Relaxed surfaces of GeCa6O8 (Fm-3m)

Miller indices refer to the conventional cell with roughly a = 9.3 Å. A slab's termination, or an adsorbate's site, needn't be the most stable one. Unless it was free, the lattice is the bulk crystal's, which may come from another functional.

A (100) slab (18 Ca, 3 Ge and 24 O atoms), relaxed in r2SCAN with the first 15 atoms held:
45
Lattice="6.6463 0 0 0 6.6463 0 0 0 27.1528" pbc="T T F"
Ca 3.323 0 12.21
O 1.933 1.933 12.21
O 4.713 1.933 12.21
Ca 0 3.323 12.21
Ge 3.323 3.323 12.21
O 1.933 4.713 12.21
O 4.713 4.713 12.21
O 3.323 3.323 14.176
O 3.323 0 14.559
Ca 1.662 1.662 14.559
Ca 4.985 1.662 14.559
O 0 3.323 14.559
Ca 1.662 4.985 14.559
Ca 4.985 4.985 14.559
O 0 0 14.943
Ca 3.323 0 7.406
Ca 0 3.323 7.406
O 1.328 1.328 7.567
O 5.318 1.328 7.567
O 1.328 5.318 7.567
O 5.318 5.318 7.567
Ge 0 0 7.822
O 0 0 9.691
O 3.323 0 9.806
O 0 3.323 9.806
Ca 1.676 1.676 9.865
Ca 4.971 1.676 9.865
Ca 1.676 4.971 9.865
Ca 4.971 4.971 9.865
O 3.323 3.323 10.25
Ge 0 0 16.917
Ca 3.323 0 16.912
O 1.382 1.382 16.914
O 5.265 1.382 16.914
Ca 0 3.323 16.912
O 1.382 5.265 16.914
O 5.265 5.265 16.914
O 0 0 18.924
O 3.323 0 19.225
Ca 1.694 1.694 19.201
Ca 4.952 1.694 19.201
O 0 3.323 19.225
Ca 1.694 4.952 19.201
Ca 4.952 4.952 19.201
O 3.323 3.323 19.393

A (211) slab (36 Ca, 6 Ge and 48 O atoms), relaxed in r2SCAN:
90
Lattice="6.6463 0 0 0 16.2801 0 0 0 26.5317" pbc="T T F"
Ca 5.014 5.354 7.715
O 1.585 9.636 7.663
Ca 4.62 14.358 7.76
O 5.325 10.132 7.868
O 3.501 0.015 8.136
Ca 3.315 11.007 8.402
O 6.488 6.618 8.519
Ge 0.266 10.401 8.532
O 6.471 15.133 8.607
Ca 3.312 2.505 8.691
O 3.443 6.374 8.819
Ca 1.675 7.834 9.049
O 5.108 3.707 9.171
O 1.054 11.864 9.165
Ca 5.013 8.121 9.337
O 4.505 12.744 9.288
Ca 1.689 16.072 9.499
Ca 5.132 0.207 9.714
O 2.134 4.138 9.71
O 0.077 9.485 10.12
Ca 6.477 13.556 10.226
Ca 0.087 5.225 10.255
O 3.341 9.521 10.26
Ge 3.211 5.461 10.472
O 3.341 1.406 10.607
O 0.141 1.18 10.849
O 4.709 6.425 11.12
O 1.882 6.534 11.147
Ca 4.908 10.976 11.188
Ca 1.647 10.817 11.281
Ca 5.058 2.731 11.436
Ca 1.725 2.664 11.553
O 1.411 15.145 11.575
O 5.281 15.225 11.608
O 3.399 4.304 12.024
Ca 3.303 8.174 12.164
O 6.621 12.213 12.204
O 0.044 4.061 12.377
Ge 0.042 16.271 12.422
Ca 3.321 0.011 12.45
O 3.314 11.997 12.553
O 5.283 1.171 13.203
Ca 5.029 5.442 13.236
O 4.729 9.75 13.23
Ca 1.648 13.549 13.245
O 1.406 1.103 13.302
Ca 1.706 5.412 13.296
O 1.96 9.683 13.328
Ca 4.971 13.584 13.286
O 6.637 15.136 13.979
Ca 6.644 10.842 14.081
Ge 3.365 10.862 14.11
O 3.367 6.792 14.155
O 3.297 14.921 14.328
Ca 6.627 2.679 14.368
O 0.076 6.55 14.508
O 1.958 11.908 14.924
Ca 5.048 8.189 14.978
O 4.734 11.989 14.957
Ca 1.735 8.123 15.096
Ca 4.97 0.037 15.251
Ca 1.585 16.158 15.344
O 5.205 4.32 15.385
O 1.385 4.428 15.412
O 3.464 9.673 15.682
O 0.018 9.448 15.925
Ge 6.534 5.392 16.06
O 0.018 1.332 16.271
Ca 3.41 5.628 16.277
Ca 3.154 13.577 16.306
O 3.4 1.369 16.412
O 5.457 6.715 16.822
Ca 1.809 10.646 16.818
Ca 5.012 11.061 17.033
Ca 1.69 2.732 17.195
O 1.182 14.39 17.244
O 1.785 7.147 17.361
O 4.377 15.269 17.367
Ca 4.998 3.019 17.483
O 0.119 4.479 17.713
Ca 6.635 8.349 17.84
O 3.148 12 17.924
Ge 3.589 0.452 18
O 3.165 4.235 18.013
Ca 6.638 16.127 18.13
O 0.177 10.839 18.396
O 2.002 0.721 18.664
Ca 1.691 5.499 18.817
Ca 1.297 12.775 18.772
O 4.908 1.218 18.868

A (210) slab (30 Ca, 5 Ge and 40 O atoms), relaxed in r2SCAN with the first 29 atoms held:
75
Lattice="9.3993 0 0 -4.6997 10.5087 0 0 0 24.9926" pbc="T T F"
Ca 2.35 3.153 10.834
Ca 7.049 3.153 10.834
O -1.966 8.407 10.834
Ge 0 8.407 10.834
O 1.966 8.407 10.834
O 0 2.981 11.177
O 0 10.166 11.713
Ca 2.35 0 11.885
Ca 7.049 0 11.885
O -2.35 5.254 11.885
Ca 0 5.254 11.885
O 2.35 5.254 11.885
Ca 4.7 5.254 11.885
O 0 0.343 12.057
O 0 7.528 12.593
Ge 0 2.102 12.936
O 1.966 2.102 12.936
O 7.433 2.102 12.936
Ca -2.35 7.356 12.936
Ca 2.35 7.356 12.936
O 4.7 7.185 13.279
O 0 3.86 13.815
Ca 2.35 4.203 13.987
Ca 7.049 4.203 13.987
O -2.35 9.458 13.987
Ca 0 9.458 13.987
O 2.35 9.458 13.987
Ca 4.7 9.458 13.987
O 4.7 4.547 14.158
O 0 2.271 7.733
Ca 2.177 2.481 7.681
Ca 7.222 2.481 7.681
Ca 4.7 7.437 7.695
O -2.318 7.477 7.723
O 2.318 7.477 7.723
O 4.7 2.598 7.843
Ca 0 7.448 7.758
O 4.7 9.4 8.686
O 2.828 4.199 8.844
O 6.571 4.199 8.844
Ca -2.442 9.396 8.83
Ca 2.442 9.396 8.83
Ge 4.7 4.056 8.985
O 0 9.301 9.041
O 4.7 5.897 9.467
O 2.368 1.105 9.626
O 7.032 1.105 9.626
Ca 4.7 1.017 9.676
Ca 0 1.057 9.657
Ca -2.334 6.281 9.657
Ca 2.334 6.281 9.657
O 0 6.665 9.914
O 4.7 3.242 10.646
O 0 1.201 14.74
Ca 2.314 1.111 15.128
Ca 7.086 1.111 15.128
O -2.72 6.337 15.122
O 2.72 6.337 15.122
Ge 4.7 6.328 15.124
O 4.7 0.928 15.272
O 4.7 8.103 15.878
O 2.365 3.218 16.036
O 7.034 3.218 16.036
O 0 8.585 16.049
Ca 0 3.154 16.074
Ca 4.7 3.241 16.057
Ca -2.419 8.431 16.115
Ca 2.419 8.431 16.115
Ge 0 10.261 16.705
O 4.7 5.385 16.795
Ca -2.206 5.187 17.064
Ca 2.206 5.187 17.064
O 0 4.992 17.249
O -1.67 10.42 17.185
O 1.67 10.42 17.185

A (311) slab (48 Ca, 8 Ge and 64 O atoms), relaxed in r2SCAN with the first 46 atoms held:
120
Lattice="11.5117 0 0 3.8372 12.7267 0 0 0 26.356" pbc="T T F"
O 6.069 3.66 11.168
O 6.872 6.322 11.168
O 7.988 10.023 11.168
O 8.79 12.685 11.168
Ca 0.959 1.446 11.761
Ca 6.715 1.446 11.761
Ca 1.919 4.628 11.761
Ge 7.674 4.628 11.761
Ca 2.878 7.81 11.761
Ca 8.634 7.81 11.761
Ca 3.837 10.991 11.761
Ge 9.593 10.991 11.761
O 8.477 2.934 12.354
O 9.28 5.596 12.354
O 10.396 9.297 12.354
O 11.199 11.959 12.354
O 3.837 5.785 12.469
O 5.756 12.148 12.469
O 2.721 2.65 12.817
O 4.64 9.014 12.817
Ca 3.837 0.578 13.178
Ca 4.797 3.76 13.178
Ca 10.552 3.76 13.178
Ca 5.756 6.942 13.178
Ca 6.715 10.124 13.178
Ca 12.471 10.124 13.178
O 6.872 4.87 13.539
O 8.79 11.233 13.539
O 5.756 1.735 13.886
O 7.674 8.099 13.886
O 11.825 1.924 14.002
O 12.628 4.587 14.002
O 13.744 8.288 14.002
O 14.546 10.95 14.002
Ge 1.919 2.892 14.595
Ca 7.674 2.892 14.595
Ca 2.878 6.074 14.595
Ca 8.634 6.074 14.595
Ge 3.837 9.256 14.595
Ca 9.593 9.256 14.595
Ca 4.797 12.437 14.595
Ca 10.552 12.437 14.595
O 2.721 1.198 15.188
O 3.524 3.861 15.188
O 4.64 7.562 15.188
O 5.443 10.224 15.188
Ca 3.194 0.73 7.57
Ca 8.961 0.804 7.579
Ca 5.116 7.278 7.734
O 5.022 1.716 7.923
O 7.027 8.121 7.878
O 5.852 5.319 8.305
O 7.784 11.629 8.302
O 10.768 1.654 8.361
O 11.687 5.277 8.432
O 13.032 7.852 8.389
O 13.822 11.828 8.367
Ca 8.418 9.475 8.824
Ca 12.445 3.246 8.873
Ca 6.328 3.256 8.881
Ca 7.768 6.324 8.912
Ca 3.003 9.516 8.979
Ca 9.598 12.659 9.027
Ge 13.007 6.258 9.101
Ge 11.417 0.052 9.191
O 1.589 0.96 9.308
O 7.78 1.132 9.423
O 2.631 4.909 9.465
O 4.552 11.191 9.564
O 9.546 7.571 9.729
O 4.066 7.704 9.694
O 8.457 4.339 9.979
O 10.438 10.749 9.975
Ca 11.425 8.686 10.222
Ca 9.529 2.399 10.349
Ca 10.424 5.546 10.324
Ca 4.795 5.631 10.294
Ca 6.7 11.73 10.268
Ca 12.446 11.829 10.386
O 10.653 0.328 10.84
O 12.491 6.624 10.832
O 11.542 3.44 11.002
O 13.432 9.864 11.007
O 11.497 10.43 15.342
O 9.553 4.046 15.353
O 8.561 0.95 15.499
O 10.531 7.21 15.522
Ca 13.419 11.528 15.941
Ca 10.63 2.061 15.981
Ca 11.657 5.171 16.039
Ca 4.768 1.99 16.074
Ca 6.794 8.46 16.107
Ca 12.565 8.336 16.154
O 1.115 3.081 16.379
O 2.975 9.516 16.373
O 2.023 6.357 16.652
O 11.383 0.048 16.814
O 6.228 0.279 16.804
O 8.444 9.931 16.761
O 8.217 6.707 16.891
O 6.915 2.824 17.037
Ge 7.802 1.132 17.167
Ge 9.907 7.179 17.259
Ca 4.679 10.634 17.326
Ca 2.827 4.354 17.406
Ca 10.416 10.747 17.391
Ca 2.129 1.034 17.491
Ca 8.691 4.367 17.488
Ca 4.129 7.31 17.473
O 10.461 5.637 17.932
O 10.753 8.543 17.934
O 9.242 2.099 17.989
O 12.309 12.274 17.975
O 3.789 2.402 18.06
O 5.709 8.843 18.054
O 4.615 5.306 18.297
Ca 10.322 0.364 18.736
Ca 7.28 10.189 18.675
O 5.939 11.899 18.661
Ca 5.467 3.485 18.785
